Relaxed structures from a DFT study of one CO molecule in borophosphosilicate glass with three B and two P to 14 Si (modelled as Si28B6P4O75)

They can include metastable forms, forms that only their symmetry keeps from distorting, and reference structures, such as a clean host or a free molecule. Many lattices were held, and may come from another functional. Learned potentials proposed many of the starting structures, and made any amorphous part.

A cell of the film with one added CO (6 B, 1 C, 76 O, 4 P and 28 Si atoms), relaxed in r2SCAN+rVV10:
115
Lattice="11.787 -0.1262 0.1582 -0.1263 11.8653 0.0899 0.1592 0.0905 11.5547" pbc="T T T"
C 2.563 8.217 0.112
Si 3.95 11.732 0.233
Si 10.911 9.622 0.25
Si 5.17 2.752 0.517
O 9.692 10.643 0.472
O 4.918 1.179 0.556
O 8.33 0.911 0.797
O 1.623 3.43 0.901
O 2.09 7.892 1.094
O 8.477 3.26 1.185
Si 5.738 7.332 1.353
O 3.878 10.757 1.513
B 8.619 1.952 1.624
O 11.178 8.803 1.603
O 4.835 8.605 1.673
O 0.03 0.159 1.856
O 5.023 5.969 1.92
O 7.206 7.588 1.934
O 5.429 3.498 1.964
P 2.268 3.197 2.318
B 4.267 9.696 2.261
O 3.023 1.966 2.468
O 3.175 4.51 2.504
P 4.759 4.68 2.761
B 8.209 7.347 2.811
O 8.973 1.753 2.909
B 11.448 8.78 2.918
O 8.612 6.074 3.031
O 1.092 3.39 3.296
O 0.009 7.73 3.331
O 8.817 8.402 3.466
P 11.668 11.459 3.493
O 4.05 9.716 3.619
O 8.315 11.024 3.555
O 10.473 4.349 3.691
O 11.419 9.918 3.729
Si 9.087 0.555 3.981
O 1.196 11.845 4.123
O 5.131 4.75 4.157
O 6.509 9.167 4.247
O 10.678 0.269 4.288
Si 0.093 4.21 4.284
Si 9.346 5.368 4.283
Si 8.063 9.591 4.269
O 0.778 5.626 4.7
Si 11.716 6.897 4.94
Si 5.067 9.53 4.863
O 8.242 4.624 5.175
O 10.174 6.444 5.196
O 8.364 1.063 5.302
O 3.282 0.615 5.681
O 11.547 3.166 5.723
O 5.226 10.889 5.7
Si 1.663 11.88 5.69
O 8.567 9.76 5.801
O 0.444 8.017 5.915
O 4.596 8.386 5.889
O 5.827 1.487 6.129
Si 4.731 0.32 6.34
O 1.577 10.39 6.295
O 0.76 0.979 6.36
Si 7.402 1.443 6.536
Si 7.766 4.429 6.706
Si 0.455 2.501 6.782
O 6.264 4.985 6.917
O 8.441 7.74 7.038
Si 1.188 8.978 6.974
B 8.498 9.098 7
O 7.838 2.874 7.097
O 1.86 3.236 7.09
Si 4.126 8.194 7.427
O 2.521 8.228 7.462
O 7.607 0.313 7.665
O 8.761 5.235 7.68
O 4.553 0.056 7.926
O 4.625 6.776 7.95
O 4.032 4.221 8.116
Si 5.227 5.298 8.096
Si 8.903 6.729 8.233
O 0.206 9.166 8.246
O 8.5 9.784 8.177
O 10.215 -0.017 8.301
O 11.314 2.346 8.266
Si 2.453 4.027 8.341
O 4.717 9.345 8.412
O 1.692 5.466 8.528
Si 8.559 11.342 8.606
O 10.434 6.953 8.65
Si 4.165 10.718 9.071
Si 11.151 1.003 9.165
O 0.858 0.567 9.263
O 2.56 10.589 9.294
O 5.978 5.251 9.533
O 7.959 6.989 9.526
Si 11.423 7.932 9.451
O 2.188 3.209 9.741
B 1.594 6.08 9.751
O 0.844 7.189 9.934
O 8.941 3.517 10.175
O 8.189 11.509 10.173
Si 1.609 11.461 10.285
Si 6.9 6.211 10.438
O 4.825 11.08 10.512
O 10.449 1.133 10.616
O 10.631 8.659 10.648
O 2.269 5.546 10.842
Si 2.599 3.975 11.106
O 0.658 10.494 11.137
O 2.744 0.386 11.204
O 6.702 2.995 11.219
Si 9.308 0.163 11.253
P 8.074 3.748 11.314
O 6.017 7.24 11.307
O 4.161 3.702 11.377
O 7.662 5.249 11.545

A cell of the film with one added CO (6 B, 1 C, 76 O, 4 P and 28 Si atoms), relaxed in r2SCAN+rVV10:
115
Lattice="11.787 -0.1262 0.1582 -0.1263 11.8653 0.0899 0.1592 0.0905 11.5547" pbc="T T T"
Si 11.034 9.625 0.232
Si 3.955 11.631 0.233
O 7.321 9.566 0.454
O 9.848 10.677 0.466
O 4.959 1.032 0.628
Si 5.153 2.615 0.593
O 8.457 0.906 0.768
O 1.588 3.399 0.903
C 6.686 10.252 1.098
O 8.486 3.237 1.224
Si 5.534 7.168 1.364
O 3.709 10.591 1.439
B 8.692 1.93 1.631
O 4.498 8.361 1.629
O 11.349 8.817 1.578
O 4.846 5.734 1.744
O 0.14 0.155 1.871
O 5.363 3.319 2.069
O 6.887 7.401 2.178
B 4.104 9.542 2.207
P 2.198 3.057 2.314
O 2.923 1.803 2.391
O 3.116 4.324 2.643
P 4.698 4.562 2.767
B 8.057 7.251 2.839
O 9.049 1.714 2.91
B 11.582 8.783 2.896
O 8.589 6.014 2.997
O 1.018 3.237 3.294
O 0.156 7.73 3.295
P -0.029 11.574 3.345
O 8.724 8.343 3.364
O 8.442 10.972 3.535
O 4.029 9.642 3.576
O 10.474 4.326 3.652
O 11.492 9.904 3.724
Si 9.171 0.513 3.975
O 5.157 4.821 4.114
Si 9.371 5.366 4.247
O 6.516 9.257 4.214
Si 8.09 9.555 4.236
O 1.274 11.818 4.154
O 10.763 0.256 4.294
Si 0.084 4.168 4.251
O 0.812 5.575 4.626
Si 0.006 6.999 4.728
Si 5.058 9.523 4.817
O 10.23 6.47 5.099
O 8.304 4.651 5.203
O 8.412 0.996 5.284
Si 1.813 0.024 5.644
O 11.521 3.197 5.734
O 5.146 10.875 5.668
O 3.29 0.654 5.781
O 4.663 8.349 5.847
O 8.621 9.648 5.764
O 0.523 7.969 5.886
O 5.885 1.451 6.123
O 0.775 1.026 6.34
O 1.572 10.397 6.334
Si 4.761 0.314 6.363
Si 7.464 1.405 6.519
Si 7.839 4.403 6.727
Si 0.479 2.549 6.772
O 6.327 4.928 6.94
Si 1.236 8.944 6.96
B 8.598 9.044 6.996
O 7.922 2.836 7.062
O 1.868 3.312 7.075
O 8.575 7.689 7.097
O 2.593 8.226 7.426
Si 4.196 8.163 7.385
O 7.676 0.282 7.653
O 8.822 5.187 7.731
O 4.682 6.741 7.912
O 4.664 0.03 7.953
O 4.068 4.194 8.117
Si 5.271 5.263 8.096
O 8.612 9.779 8.143
O 10.307 -0.001 8.247
O 0.25 9.083 8.234
O 11.371 2.38 8.275
Si 8.983 6.673 8.306
Si 2.484 4.05 8.351
O 4.807 9.303 8.377
O 1.778 5.509 8.585
Si 8.663 11.336 8.573
O 10.511 6.855 8.766
Si 11.251 1.003 9.12
Si 4.256 10.666 9.059
O 0.957 0.539 9.161
O 2.647 10.53 9.252
O 5.994 5.223 9.548
Si 11.509 7.886 9.496
O 7.997 6.943 9.569
O 2.196 3.214 9.736
B 1.697 6.096 9.826
O 0.964 7.217 10.018
O 8.336 11.526 10.145
O 8.891 3.429 10.202
Si 1.696 11.444 10.205
Si 6.916 6.17 10.466
O 4.879 10.983 10.528
O 10.597 1.14 10.589
O 10.704 8.655 10.659
O 2.361 5.521 10.903
O 2.823 0.396 11.107
Si 2.613 3.927 11.13
O 0.763 10.488 11.076
Si 9.457 0.179 11.226
O 6.683 2.931 11.309
O 6.024 7.191 11.337
O 4.147 3.552 11.435
P 8.051 3.69 11.357
O 7.657 5.196 11.573

A cell of the film with one added CO (6 B, 1 C, 76 O, 4 P and 28 Si atoms), relaxed in r2SCAN+rVV10:
115
Lattice="11.787 -0.1262 0.1582 -0.1263 11.8653 0.0899 0.1592 0.0905 11.5547" pbc="T T T"
O 10.978 5.003 0.194
Si 10.915 9.678 0.249
Si 3.906 11.743 0.228
O 9.676 10.669 0.498
O 4.882 1.167 0.602
Si 5.105 2.744 0.571
O 8.318 0.937 0.794
C 10.474 5.844 0.769
O 1.564 3.522 0.918
O 8.428 3.282 1.191
Si 5.604 7.321 1.321
O 3.787 10.739 1.481
B 8.591 1.976 1.628
O 4.58 8.517 1.592
O 11.266 8.878 1.59
O 4.948 5.909 1.833
O 11.801 0.088 2.024
O 5.354 3.46 2.034
O 7.029 7.632 1.983
B 4.138 9.652 2.209
P 2.191 3.226 2.33
O 2.918 1.976 2.445
O 3.117 4.509 2.582
P 4.708 4.69 2.774
B 8.069 7.38 2.817
O 8.948 1.785 2.912
B 11.477 8.845 2.911
O 8.434 6.103 3.085
O 1.01 3.416 3.307
O 0.042 7.791 3.317
O 8.743 8.438 3.404
P 11.649 11.514 3.502
O 4 9.687 3.578
O 8.305 11.063 3.573
O 10.416 4.434 3.661
O 11.395 9.971 3.734
O 1.3 0.035 4.046
Si 9.068 0.596 3.994
O 5.118 4.855 4.152
O 6.472 9.236 4.238
O 10.66 0.321 4.299
Si 0.021 4.269 4.278
Si 9.281 5.432 4.284
Si 8.035 9.621 4.259
O 0.725 5.675 4.696
Si 5.016 9.567 4.829
Si 11.686 6.96 4.922
O 10.129 6.536 5.142
O 8.257 4.64 5.226
O 8.35 1.108 5.315
Si 1.745 0.099 5.619
O 5.127 10.939 5.648
O 3.235 0.707 5.717
O 11.456 3.248 5.729
O 8.554 9.736 5.79
O 0.407 8.08 5.902
O 4.579 8.423 5.872
O 5.811 1.514 6.131
Si 4.692 0.367 6.335
O 0.719 1.086 6.35
O 1.522 10.474 6.316
Si 7.382 1.468 6.552
Si 0.386 2.599 6.789
Si 7.771 4.45 6.751
O 6.269 5.019 6.933
Si 1.153 9.04 6.963
B 8.52 9.1 7.005
O 7.813 2.892 7.136
O 1.766 3.374 7.11
O 8.516 7.743 7.078
Si 4.101 8.231 7.404
O 2.496 8.293 7.429
O 7.585 0.32 7.663
O 8.778 5.242 7.727
O 4.543 0.08 7.92
O 4.595 6.809 7.923
O 3.996 4.265 8.1
Si 5.201 5.334 8.085
O 0.17 9.206 8.237
O 8.503 9.808 8.168
O 10.2 0.021 8.29
O 11.249 2.406 8.274
Si 8.945 6.733 8.285
Si 2.412 4.129 8.358
O 4.695 9.369 8.406
O 1.715 5.594 8.579
Si 8.55 11.363 8.602
O 10.476 6.935 8.735
Si 4.15 10.746 9.063
O 0.856 0.634 9.211
Si 11.13 1.046 9.154
O 2.544 10.615 9.29
O 5.946 5.286 9.526
Si 11.449 7.981 9.48
O 7.969 7 9.553
O 2.139 3.316 9.759
B 1.65 6.205 9.809
O 0.929 7.337 9.986
O 8.847 3.489 10.172
Si 1.593 11.526 10.248
O 8.189 11.526 10.172
Si 6.876 6.231 10.435
O 4.801 11.1 10.51
O 10.452 1.143 10.619
O 10.628 8.706 10.659
O 2.318 5.646 10.891
Si 2.567 4.055 11.135
O 0.626 10.584 11.099
O 2.729 0.449 11.164
Si 9.301 0.184 11.258
O 6.628 3.008 11.263
P 8.003 3.748 11.323
O 5.982 7.266 11.284
O 4.109 3.702 11.424
O 7.616 5.257 11.546
